Relaxed crystal structures

Hf3GeO8 (P-43m), relaxed in r2SCAN+rVV10:
{"group": "P-43m", "cell": {"a": 5.024}, "sites": [["Hf", "3c", 0, 0.5, 0.5], ["Ge", "1a", 0, 0, 0], ["O", "4e", 0.2046, 0.2046, 0.2046], ["O", "4e", 0.7, 0.7, 0.7]]}

Hf2TiO6 (P42/mnm), relaxed in r2SCAN+rVV10:
{"group": "P4_2/mnm", "cell": {"a": 4.743, "c": 9.39}, "sites": [["Hf", "4e", 0, 0, 0.3328], ["Ti", "2a", 0, 0, 0], ["O", "4f", 0.2954, 0.2954, 0], ["O", "8j", 0.3088, 0.3088, 0.3412]]}

Hf2TiO6 (Pbcn), relaxed in r2SCAN+rVV10:
{"group": "Pbcn", "cell": {"a": 14.458, "b": 5.544, "c": 5.074}, "sites": [["Ti", "4c", 0, 0.1732, 0.25], ["Hf", "8d", 0.1628, 0.3029, 0.7229], ["O", "8d", 0.0863, 0.3891, 0.3904], ["O", "8d", 0.0743, 0.0976, 0.9393], ["O", "8d", 0.259, 0.0948, 0.5435]]}

HfO2 (Pbcn), relaxed in r2SCAN+rVV10:
{"group": "Pbcn", "cell": {"a": 4.901, "b": 5.714, "c": 5.205}, "sites": [["Hf", "4c", 0, 0.1798, 0.25], ["O", "8d", 0.2738, 0.3949, 0.4234]]}
